Relaxed surfaces of SiAlLi (F-43m)

Miller indices refer to the conventional cell with roughly a = 5.9 Å. A slab's termination, or an adsorbate's site, needn't be the most stable one. Unless it was free, the lattice is the bulk crystal's, which may come from another functional.

A (331) slab (10 Al, 10 Li and 10 Si atoms), relaxed in r2SCAN with the first 10 atoms held:
30
Lattice="4.1944 0 0 2.0972 9.1414 0 0 0 27.3281" pbc="T T F"
Si 4.194 0.962 11.453
Li 2.097 7.217 12.133
Al 4.194 5.774 12.473
Si 2.097 4.33 12.814
Li 2.097 1.443 13.494
Al 0 0 13.834
Si 4.194 7.698 14.174
Li 4.194 4.811 14.855
Al 2.097 3.368 15.195
Si 4.194 1.925 15.535
Si 2.097 8.879 7.29
Al 2.097 0.931 7.763
Li 2.104 6.22 7.846
Si 2.101 3.322 8.616
Al 4.199 4.425 9.261
Al 2.094 8.281 9.63
Si 4.192 6.741 10.125
Al 2.096 2.479 10.954
Li 4.193 8.725 11.601
Li 4.194 2.935 12.983
Li 2.098 0.465 16
Al 4.198 6.89 16.545
Si 2.102 5.358 16.804
Al 4.195 0.94 17.958
Si 4.195 8.628 18.33
Al 2.098 3.534 18.533
Li 4.195 5.268 18.639
Li 2.098 7.315 18.657
Si 4.196 2.835 19.633
Li 2.098 1.272 20.251

A (110) slab (7 Al, 7 Li and 7 Si atoms), relaxed in r2SCAN with the first 9 atoms held:
21
Lattice="4.1944 0 0 0 5.9317 0 0 0 26.6431" pbc="T T F"
Si 0 0 11.224
Al 2.097 1.483 11.224
Li 0 2.966 11.224
Li 2.097 0 13.322
Si 2.097 2.966 13.322
Al 0 4.449 13.322
Si 0 0 15.419
Al 2.097 1.483 15.419
Li 0 2.966 15.419
Si 0 5.784 6.914
Li 0 2.76 7.009
Al 2.097 0.775 7.83
Al 0 4.586 9.045
Si 2.097 2.953 9.14
Li 2.097 4.541 11.043
Li 2.097 4.541 15.6
Si 2.097 2.953 17.503
Al 0 4.586 17.598
Al 2.097 0.775 18.813
Li 0 2.76 19.634
Si 0 5.784 19.729

A (100) slab (10 Al, 10 Li and 10 Si atoms), relaxed in r2SCAN:
30
Lattice="5.9317 0 0 0 5.9317 0 0 0 28.8893" pbc="T T F"
Li 3.28 0.313 7.835
Li 5.618 2.653 7.835
Si 5.908 0.021 8.465
Si 2.989 2.945 8.465
Al 1.483 4.449 9.623
Al 1.483 1.483 9.869
Al 4.449 4.449 9.868
Li 5.801 0.129 11.393
Li 3.097 2.837 11.393
Si 0.007 2.974 11.455
Si 2.959 5.924 11.455
Al 1.483 4.449 12.878
Al 4.449 1.483 13.052
Si 0.027 0 14.445
Li 2.821 0 14.445
Li 0.145 2.966 14.445
Si 2.939 2.966 14.445
Al 4.449 4.449 15.838
Al 1.483 1.483 16.011
Si 2.959 0.008 17.434
Si 0.007 2.958 17.434
Li 3.097 3.095 17.497
Li 5.801 5.802 17.497
Al 4.449 1.483 19.021
Al 1.483 4.449 19.02
Al 1.483 1.483 19.266
Si 2.989 2.987 20.424
Si 5.908 5.911 20.424
Li 5.618 3.279 21.054
Li 3.28 5.619 21.054

A (311) slab (18 Al, 18 Li and 18 Si atoms), relaxed in r2SCAN with the first 26 atoms held:
54
Lattice="7.2648 0 0 2.4216 8.0316 0 0 0 30.1563" pbc="T T F"
Si 4.843 2.921 11.501
Si 6.054 6.936 11.501
Al 2.422 3.651 11.948
Al 3.632 7.667 11.948
Li 6.054 0.365 12.395
Li 7.265 4.381 12.395
Si 1.211 1.825 13.29
Si 2.422 5.841 13.29
Al 6.054 2.556 13.737
Al 7.265 6.571 13.737
Li 3.632 3.286 14.184
Li 4.843 7.301 14.184
Si 4.843 0.73 15.078
Si 6.054 4.746 15.078
Al 2.422 1.46 15.525
Al 3.632 5.476 15.525
Li 7.265 2.19 15.972
Li 8.476 6.206 15.972
Si 2.422 3.651 16.867
Si 3.632 7.667 16.867
Al 6.054 0.365 17.314
Al 7.265 4.381 17.314
Li 3.632 1.095 17.761
Li 4.843 5.111 17.761
Si 6.054 2.556 18.655
Si 7.265 6.571 18.655
Li 3.263 3.372 7.773
Si 3.301 0.369 7.964
Si 4.981 5.928 7.989
Li 7.591 6.544 8.324
Li 6.355 2.46 8.836
Al 1.622 1.505 9.277
Al 2.928 5.866 9.278
Si 1.229 4.001 9.722
Si 6.994 0.071 9.884
Al 4.542 0.732 10.118
Al 5.93 4.901 10.066
Li 3.562 1.103 12.743
Li 4.765 5.147 12.717
Al 4.829 7.307 19.205
Al 3.713 3.227 19.322
Li 1.248 3.779 19.632
Li 7.213 0.189 19.715
Li 6.091 4.79 19.984
Si 2.299 1.429 20.476
Si 3.523 5.519 20.495
Al 8.348 6.237 20.873
Al 7.163 2.223 21.304
Al 4.262 1.653 21.925
Li 5.897 6.956 22.102
Al 4.839 4.177 22.178
Si 7.263 4.488 22.313
Si 6.142 0.196 22.37
Li 2.147 5.836 23.255
